Crystal record: Sr3Sc4O9 (R-3m)

This crystal was derived from Ba3Sc4O9 (R-3m; itself a constructed crystal) by replacing Ba by Sr.

How was it computed?
The geometry is from HSE06 (our DFT code, 420 eV cutoff) under symmetry constraints. Values from r2SCAN (our DFT code) and the machine-learned potential SevenNet-0 follow a separate relaxation.

Computing times, on virtual CPUs of a shared AMD EPYC server
Method | k-points | One run
HSE06 (our DFT code) | 5×5×5 | 45 s on 4 CPUs
r2SCAN (our DFT code) | 5×5×5 | 57 s on 1 CPU
SCAN (VASP) | 5×5×5 | not given
TM (VASP) | 5×5×5 | not given
B3PW91 (VASP) | 3×3×3 | not given
HSE06+BSE (VASP) | 5×5×5 | not given
SevenNet-0 | n/a | under 1 s on 1 CPU
One run is the wall time to compute the 16-atom cell from scratch, at fixed geometry with those k-points, plus any analysis of its bands, orbitals and charges, which differs between methods. The time of a method with +BSE in its name includes its semilocal bands and screening, but not the run whose gap it borrows.

A machine-learned potential finds that this structure, once disturbed, distorts and gains at least 31 meV per atom.

What does the calculation predict?
Band gap (eV): HSE06 gives 4.14, r2SCAN gives 3.22
Formation energy (eV/atom): HSE06 gives −3.351, r2SCAN gives −3.512, SevenNet-0 gives −3.267
Volume per atom (Å³): HSE06 gives 13.75, r2SCAN gives 13.78, SevenNet-0 gives 14.15
Bulk modulus (GPa): SevenNet-0 gives 121
Harmonic-mean electron mass (m_e): r2SCAN gives 0.658
Harmonic-mean hole mass (m_e): r2SCAN gives 1.28

In HSE06 the gap is indirect. LDA in the program GPAW has no result, as it didn't converge within the allowed steps. Excitons were added by the Bethe-Salpeter equation (HSE06+BSE, in VASP), on PBEsol bands moved rigidly to the gap of HSE06. In tests, such excitons' binding energies lay up to 35% above those of published calculations. The ions are held still. In a polar crystal their screening weakens the real binding, at times severalfold if it is well under 1 eV. The equation's k-mesh and limited bands can put its refractive index 5% off, or 10% near the absorption edge. HSE06's gap is often 1 to 3 eV too narrow in a wide-gap crystal, and about 1 eV in a thin film, which puts the excitons too low by as much, and an index up to 15% too high. In HSE06+BSE, the lowest direct exciton's binding energy is 0.48 eV and the mean refractive index at 589 nm is 2.12. The binding energy counts from the smallest direct gap, and that exciton is dark or weak.

What is known of its stability?
At 0 K, HSE06 finds it unstable, with imaginary vibration at the zone centre (down to 185i cm⁻¹).

Where are the atoms?
data_Sr3Sc4O9
_symmetry_space_group_name_H-M 'R-3m'
_symmetry_Int_Tables_number 166
_cell_length_a 5.675
_cell_length_b 5.675
_cell_length_c 23.664
_cell_angle_alpha 90
_cell_angle_beta 90
_cell_angle_gamma 120
loop_
_atom_site_label
_atom_site_fract_x
_atom_site_fract_y
_atom_site_fract_z
O1 0 0.5 0
O2 0.3419 0.1709 0.1096
Sc1 0 0 0.1578
Sc2 0 0 0.2813
Sr1 0 0 0
Sr2 0 0 0.4145